Relaxed structures from a DFT study of the aqueous equilibrium [Pb(NH2OH)(H2O)5]²⁺ ⇌ [Pb(NH2OH)(OH)(H2O)2]⁺ + 2 H2O + H⁺; ligand, in any protonation state: hydroxylamine

They can include metastable forms and fragments. Learned potentials proposed many of the starting structures.

A dissolved species (11 H, 1 N, 5 O and 1 Pb atoms, charge +2, singlet), relaxed in B3LYP-D4 in a continuum of water:
18
pbc="F F F"
Pb -0.43 -0.391 1.165
N -0.096 0.66 -1.827
O 0.132 -0.505 -1.103
H -1.086 0.956 -1.733
H 0.119 0.508 -2.823
O 0.605 1.966 0.634
O -2.397 0.932 -0.197
O -0.311 -2.941 0.577
O 2.116 -0.689 1.382
H 0.486 1.437 -1.472
H 1.477 2.061 1.052
H 0.082 2.716 0.962
H -3.208 0.403 -0.269
H -2.675 1.764 0.219
H 0.146 -3.08 -0.27
H 0.211 -3.44 1.226
H 2.344 -1.434 1.962
H 2.486 -0.925 0.515

A dissolved species (13 H, 1 N, 6 O and 1 Pb atoms, charge +2, singlet), relaxed in B3LYP-D4 in a continuum of water:
21
pbc="F F F"
Pb 0.21 1.024 -0.509
N 0.067 -2.038 0.372
O -0.79 -0.946 0.267
H 0.898 -1.788 0.944
H -0.421 -2.834 0.805
O 2.011 -0.235 1.255
O -1.242 0.454 -2.61
O 1.44 -0.925 -1.888
O 0.242 1.625 2.258
O -2.217 1.764 0.106
H 0.418 -2.324 -0.558
H 2.965 -0.103 1.151
H 1.715 0.404 1.933
H -1.928 1.127 -2.754
H -1.733 -0.365 -2.434
H 2.408 -0.901 -1.828
H 1.243 -0.84 -2.835
H 0.328 2.562 2.496
H -0.523 1.305 2.762
H -2.843 1.026 0.02
H -2.25 2.009 1.045

A dissolved species (9 H, 1 N, 4 O and 1 Pb atoms, charge +2, singlet), relaxed in B3LYP-D4 in a continuum of water:
15
pbc="F F F"
Pb 0.438 1.189 -0.946
N 0.375 -0.257 1.975
O -0.324 0.652 1.188
H 0.698 0.186 2.849
H -0.225 -1.055 2.23
O 2.216 -0.582 -0.104
O -2.005 1.997 -0.891
O -0.551 -1.013 -1.588
H 3.125 -0.247 -0.04
H -2.547 1.485 -0.268
H -1.28 -1.255 -0.991
H -2.448 1.898 -1.75
H 1.209 -0.624 1.467
H 2.267 -1.38 -0.656
H -0.947 -0.994 -2.476

A dissolved species (7 H, 1 N, 3 O and 1 Pb atoms, charge +2, singlet), relaxed in B3LYP-D4 in a continuum of water:
12
pbc="F F F"
Pb -0.904 0.132 -1.848
N -1.017 -0.029 1.379
O -1.788 0.321 0.277
H -0.602 0.804 1.825
H -0.246 -0.67 1.106
O 0.845 1.726 -1.103
O 0.586 -1.412 -0.562
H -1.599 -0.507 2.083
H 1.693 1.606 -1.564
H 1.056 1.647 -0.156
H 1.537 -1.26 -0.701
H 0.44 -2.358 -0.736

A dissolved species (9 H, 1 N, 4 O and 1 Pb atoms, charge +2, singlet), relaxed in B3LYP-D4 in a continuum of water:
15
pbc="F F F"
Pb 0.552 -0.719 -1.434
N -1.959 -0.473 -0.617
O -1.897 0.16 0.651
H -2.52 0.113 -1.247
H -2.439 -1.374 -0.509
O 0.398 -1.42 0.939
O 2.875 -0.175 -0.441
O 0.191 1.575 -0.555
H 0.99 1.924 -0.124
H 2.83 0.267 0.423
H -0.323 -0.896 1.344
H -0.484 1.503 0.15
H -2.804 0.286 0.985
H 1.202 -1.201 1.439
H 3.389 0.428 -1.004

A dissolved species (13 H, 1 N, 6 O and 1 Pb atoms, charge +2, singlet), relaxed in B3LYP-D4 in a continuum of water:
21
pbc="F F F"
Pb -0.783 -0.953 0.356
N 0.768 0.78 -0.665
O 0.77 1.967 0.105
H 1.727 0.414 -0.709
H 0.467 1.008 -1.619
O 1.698 -1.846 0.932
O -2.244 -0.308 -1.737
O 0.321 -1.955 -1.795
O -1.963 1.445 0.68
O 0.552 0.328 2.403
H 1.372 2.608 -0.317
H 1.714 -2.779 1.196
H 1.808 -1.346 1.76
H -2.567 0.59 -1.55
H -1.722 -0.223 -2.552
H -0.252 -2.593 -2.251
H 1.112 -2.46 -1.544
H -1.199 2.049 0.618
H -2.287 1.545 1.59
H -0.043 0.555 3.135
H 0.753 1.176 1.964

A dissolved species (11 H, 1 N, 5 O and 1 Pb atoms, charge +2, singlet), relaxed in B3LYP-D4 in a continuum of water:
18
pbc="F F F"
Pb -0.766 -0.68 0.877
N -0.273 0.385 -2.488
O -1.107 -0.566 -1.837
H -0.019 0 -3.403
H -0.824 1.236 -2.646
O -1.43 1.81 0.662
O 1.14 0.421 -0.212
O 1.205 -2.408 0.974
O 0.592 0.195 2.831
H 0.833 0.504 -1.17
H -1.966 -0.614 -2.293
H -0.728 2.31 0.213
H -2.219 1.934 0.108
H 1.899 -0.186 -0.223
H 0.934 -3.284 0.653
H 1.491 -2.558 1.891
H 0.038 0.606 3.516
H 1.2 0.897 2.546

A dissolved species with 12 outer waters (37 H, 1 N, 18 O and 1 Pb atoms, charge +2, singlet), relaxed in B3LYP-D4 in a continuum of water:
57
pbc="F F F"
Pb 0.604 0.633 -0.315
N 0.728 -2.517 0.439
O -0.241 -1.502 0.399
H 1.179 -2.526 1.382
H 0.261 -3.431 0.25
O 2.816 -0.397 0.689
O -0.851 0.849 -2.721
O 1.79 -1.274 -1.837
O 0.588 1.589 2.208
O -1.89 1.344 0.255
H 1.428 -2.34 -0.306
H 3.525 -0.172 0.055
H 3.063 -0.067 1.576
H -0.728 1.813 -2.907
H -1.791 0.73 -2.469
H 2.674 -0.901 -2.032
H 1.299 -1.403 -2.678
H 0.662 2.561 2.027
H -0.315 1.449 2.579
H -2.537 0.854 -0.305
H -2.113 1.189 1.202
O -1.988 0.94 2.945
H -2.569 1.246 3.657
H -1.889 -0.042 3.045
O -1.858 -2.317 -1.623
H -1.316 -2.182 -2.431
H -1.295 -1.951 -0.89
O -1.281 3.906 -0.371
H -2.039 4.5 -0.261
H -1.609 2.999 -0.136
O 0.764 4.189 1.446
H 0.013 4.194 0.803
H 0.537 4.86 2.108
O -0.968 -4.682 -0.395
H -1.398 -4.014 -0.976
H -0.572 -5.327 -1.001
O -1.373 -1.663 2.82
H -2.048 -2.358 2.845
H -1.061 -1.615 1.874
O 4.302 -0.051 -1.667
H 4.437 0.837 -2.033
H 5.13 -0.524 -1.846
O -0.147 -1.521 -3.746
H -0.178 -1.659 -4.704
H -0.409 -0.58 -3.585
O 2.607 0.246 3.351
H 3.048 0.678 4.098
H 1.867 0.843 3.07
O -3.29 -0.006 -1.641
H -4.225 -0.044 -1.893
H -2.942 -0.933 -1.67
O -0.397 3.524 -2.948
H -0.74 3.764 -2.053
H -0.945 4.022 -3.574
O 1.395 -2.272 3.215
H 1.843 -1.407 3.349
H 0.441 -2.08 3.326

A dissolved species with 12 outer waters (33 H, 1 N, 16 O and 1 Pb atoms, charge +2, singlet), relaxed in B3LYP-D4 in a continuum of water:
51
pbc="F F F"
Pb 0.894 1.158 -1.13
N 1.095 -0.856 1.574
O 0.433 0.268 1.066
H 1.628 -0.583 2.425
H 0.416 -1.609 1.812
O 3.372 0.604 -0.582
O -1.743 1.609 -1.235
O 0.327 -1.345 -1.756
H 3.667 0.901 0.317
H -2.09 1.178 -0.418
H -0.484 -1.639 -1.267
H -2.137 1.114 -1.995
H 1.753 -1.263 0.873
H 3.354 -0.376 -0.552
H 0.081 -1.287 -2.714
O 0.554 2.333 2.745
H 0.41 1.537 2.16
H -0.3 2.51 3.167
O -2.213 0.214 1.047
H -2.661 0.394 1.886
H -1.232 0.231 1.223
O 2.621 -2.05 -0.554
H 1.814 -1.98 -1.122
H 2.889 -2.98 -0.552
O -1.862 -2.128 -0.318
H -1.483 -2.701 0.384
H -2.125 -1.312 0.169
O 4.198 1.51 1.843
H 5.108 1.246 2.046
H 3.65 1.143 2.576
O -0.583 -3.211 1.905
H -1.15 -3.352 2.68
H -0.024 -4.002 1.858
O -2.74 0.149 -3.337
H -3.167 -0.687 -3.008
H -3.398 0.581 -3.901
O -0.393 -0.865 -4.329
H -0.586 -1.615 -4.911
H -1.274 -0.478 -4.104
O -3.708 -2.18 -2.329
H -3.063 -2.315 -1.594
H -3.561 -2.921 -2.937
O 0.99 3.411 0.203
H 0.164 3.853 -0.113
H 0.83 3.204 1.151
O -1.354 4.299 -0.93
H -2.032 4.683 -0.354
H -1.636 3.364 -1.078
O 2.412 0.556 3.705
H 1.752 1.286 3.657
H 2.587 0.402 4.646

A dissolved species with 12 outer waters (39 H, 1 N, 19 O and 1 Pb atoms, charge +2, singlet), relaxed in B3LYP-D4 in a continuum of water:
60
pbc="F F F"
Pb 0.479 -0.148 -0.463
N 0.287 -3.247 0.688
O -0.544 -2.209 0.268
H 1.224 -2.854 0.932
H -0.134 -3.7 1.534
O 2.351 -1.433 1.002
O -1.001 -0.741 -2.673
O 1.911 -1.759 -1.942
O -0.031 0.612 2.211
O -2.018 1.164 -0.291
H 0.4 -3.949 -0.057
H 3.173 -1.416 0.464
H 2.523 -0.875 1.794
H -1.467 0.101 -2.878
H -1.69 -1.363 -2.343
H 2.859 -1.624 -1.732
H 1.786 -1.522 -2.89
H -0.389 1.516 2.033
H -0.798 0.029 2.416
H -2.757 0.618 0.065
H -1.81 1.869 0.363
O 1.277 3.317 -0.347
H 2.015 2.769 0.009
H 1.1 2.96 -1.248
O -0.854 3.028 1.313
H -0.085 3.222 0.716
H -1.077 3.857 1.793
O -1.133 -3.948 3.053
H -1.804 -4.642 2.963
H -1.63 -3.102 2.994
O 0.747 2.373 -2.923
H 1.153 1.514 -3.118
H -0.223 2.212 -2.978
O 1.015 -1.129 -4.47
H 0.189 -0.985 -3.949
H 1.245 -0.256 -4.824
O -1.954 1.818 -2.857
H -2.138 1.711 -1.885
H -2.732 2.236 -3.255
O 2.508 0.472 2.949
H 1.521 0.562 2.881
H 2.737 0.486 3.889
O -2.704 -2.393 -1.252
H -3.008 -3.276 -1.511
H -1.91 -2.528 -0.666
O -3.943 -0.653 0.487
H -3.679 -1.339 -0.173
H -4.894 -0.511 0.366
O 4.439 -1.379 -0.831
H 4.932 -0.56 -0.999
H 5.1 -2.088 -0.869
O 3.38 1.803 0.669
H 3.137 1.388 1.528
H 3.547 1.052 0.08
O -1.974 -1.357 2.38
H -2.833 -1.094 1.992
H -1.463 -1.663 1.583
O -1.553 5.307 2.73
H -0.792 5.784 3.097
H -2.01 5.965 2.182

A dissolved species (8 H, 1 N, 4 O and 1 Pb atoms, charge +1, singlet), relaxed in B3LYP-D4 in a continuum of water:
14
pbc="F F F"
Pb 0.543 0.053 1.422
N -0.993 0.728 -0.498
O -0.567 0.069 -1.674
H -1.97 0.467 -0.331
H -0.973 1.736 -0.682
O -1.11 -2 1.413
O 1.364 -1.037 -0.383
O 1.969 1.901 0.234
H 0.229 -0.474 -1.346
H -1.904 -1.84 1.948
H -1.445 -2.184 0.52
H 1.263 -1.994 -0.261
H 1.616 2.796 0.369
H 1.977 1.78 -0.73

A dissolved species (6 H, 1 N, 3 O and 1 Pb atoms, charge +1, singlet), relaxed in B3LYP-D4 in a continuum of water:
11
pbc="F F F"
Pb 1.362 0.507 -1.04
N 0.343 0.519 1.295
O -1.053 0.712 1.19
H 0.72 1.267 1.886
H 0.499 -0.366 1.788
O 0.512 -1.836 -1.029
O -0.83 0.89 -1.366
H 1.008 -2.424 -0.435
H -0.97 1.767 -1.758
H -0.41 -1.879 -0.721
H -1.182 0.843 0.191

A dissolved species (12 H, 1 N, 6 O and 1 Pb atoms, charge +1, singlet), relaxed in B3LYP-D4 in a continuum of water:
20
pbc="F F F"
Pb -0.184 -0.312 0.724
N 1.736 -1.596 -0.51
O 2.034 -0.903 -1.71
H 2.602 -1.654 0.035
H 1.478 -2.554 -0.767
O -0.331 2.339 1.89
O -2.822 0.52 -0.238
O 0.367 0.951 -1.075
O 2.036 0.882 1.558
O -1.483 -1.737 -1.261
H -0.969 -1.762 -2.084
H -0.641 2.994 1.245
H -3.514 0.305 0.406
H 1.546 1.65 1.909
H -0.407 1.04 -1.652
H 2.428 0.453 2.335
H -0.92 2.443 2.654
H 1.417 -0.097 -1.648
H -2.708 -0.295 -0.763
H -1.665 -2.666 -1.047

A dissolved species (8 H, 1 N, 4 O and 1 Pb atoms, charge +1, singlet), relaxed in B3LYP-D4 in a continuum of water:
14
pbc="F F F"
Pb 0.432 1.406 0.25
N 1.351 -1.534 -0.402
O 0.919 -0.364 -1.092
H 2.267 -1.795 -0.783
H 0.71 -2.293 -0.657
O 1.097 -0.392 1.921
O -0.982 1.884 -1.916
O -1.738 0.207 0.788
H 1.304 -1.038 1.142
H 1.95 -0.184 2.334
H -1.787 2.396 -1.729
H -1.301 1.059 -2.318
H -2.504 0.805 0.774
H -1.718 -0.158 1.689

A dissolved species with 12 outer waters (32 H, 1 N, 16 O and 1 Pb atoms, charge +1, singlet), relaxed in B3LYP-D4 in a continuum of water:
50
pbc="F F F"
Pb 0.13 0.02 2.043
N -1.116 1.476 0.339
O -0.67 1.103 -0.956
H -2.132 1.347 0.363
H -0.928 2.478 0.451
O -1.864 -1.523 1.343
O 0.935 -0.574 -0.005
O 1.823 1.904 1.626
H 0.031 0.364 -0.74
H -2.683 -1.193 1.791
H -2.055 -1.419 0.375
H 0.714 -1.506 -0.226
H 1.468 2.698 2.097
H 1.816 2.175 0.675
O -4.22 -0.521 2.291
H -4.564 -0.391 1.371
H -4.116 0.373 2.652
O -1.264 -3.143 -2.578
H -0.85 -2.925 -3.427
H -0.512 -3.262 -1.944
O 3.511 -0.588 -0.4
H 3.957 -0.366 0.432
H 2.518 -0.533 -0.2
O 1.069 5.223 0.132
H 0.296 5.602 -0.313
H 1.275 4.395 -0.365
O 0.772 4.226 2.667
H 0.788 4.665 1.779
H -0.167 4.125 2.882
O -2.465 -1.06 -1.3
H -1.881 -0.283 -1.42
H -2.068 -1.789 -1.841
O 3.784 1.54 -2.103
H 3.681 1.218 -3.011
H 3.742 0.73 -1.533
O -0.495 -3.843 1.811
H -1.084 -4.612 1.849
H -1.091 -3.061 1.711
O 3.389 -3.323 -0.843
H 3.872 -3.789 -0.144
H 3.535 -2.363 -0.66
O 0.631 -3.32 -0.647
H 0.315 -3.637 0.231
H 1.609 -3.444 -0.677
O 1.627 2.789 -1.001
H 0.836 2.265 -1.24
H 2.387 2.382 -1.489
O -4.963 -0.421 -0.346
H -5.221 0.435 -0.719
H -4.106 -0.645 -0.782

A dissolved species with 12 outer waters (36 H, 1 N, 18 O and 1 Pb atoms, charge +1, singlet), relaxed in B3LYP-D4 in a continuum of water:
56
pbc="F F F"
Pb -0.163 -0.002 1.214
N 1.413 -1.88 0.462
O 2.031 -1.464 -0.749
H 2.157 -2.047 1.147
H 0.95 -2.777 0.274
O -0.688 3.364 2.037
O -2.987 1.954 1.414
O 0.85 0.765 -0.696
O 2.099 0.857 2.096
O -1.735 -1.251 -0.487
H -1.181 -1.647 -1.208
H -0.114 3.377 1.237
H -3.094 1.108 1.901
H 1.827 1.354 2.903
H 0.221 0.835 -1.445
H 2.72 0.14 2.374
H -1.487 2.839 1.792
H 1.66 -0.504 -0.87
H -3.057 1.691 0.468
H -2.088 -2.018 0.029
O -0.514 -0.728 -4.532
H -1.313 -0.894 -5.055
H -0.706 0.093 -4.012
O -0.266 -4.4 -0.504
H -0.283 -3.861 -1.324
H -0.126 -5.314 -0.792
O -3.318 -0.557 2.677
H -2.567 -0.718 3.27
H -3.213 -1.222 1.978
O -3.094 0.952 -1.195
H -2.721 0.063 -0.957
H -3.975 0.782 -1.562
O -0.058 3.981 -2.662
H 0.331 3.867 -1.759
H -0.76 4.639 -2.555
O -0.939 1.367 -2.867
H -1.777 1.314 -2.353
H -0.686 2.32 -2.88
O 4.715 -1.302 -0.09
H 3.797 -1.321 -0.451
H 5.089 -0.463 -0.398
O 0.847 2.332 4.03
H 1.296 3.078 4.453
H 0.257 2.738 3.341
O -2.438 -3.499 0.903
H -2.199 -3.43 1.84
H -1.672 -3.954 0.474
O 0.983 3.344 -0.201
H 1.89 3.627 -0.009
H 1.032 2.351 -0.373
O -0.106 -2.365 -2.386
H 0.758 -2.058 -2.043
H -0.263 -1.853 -3.22
O 3.835 -1.224 2.514
H 4.542 -1.142 3.172
H 4.289 -1.237 1.635
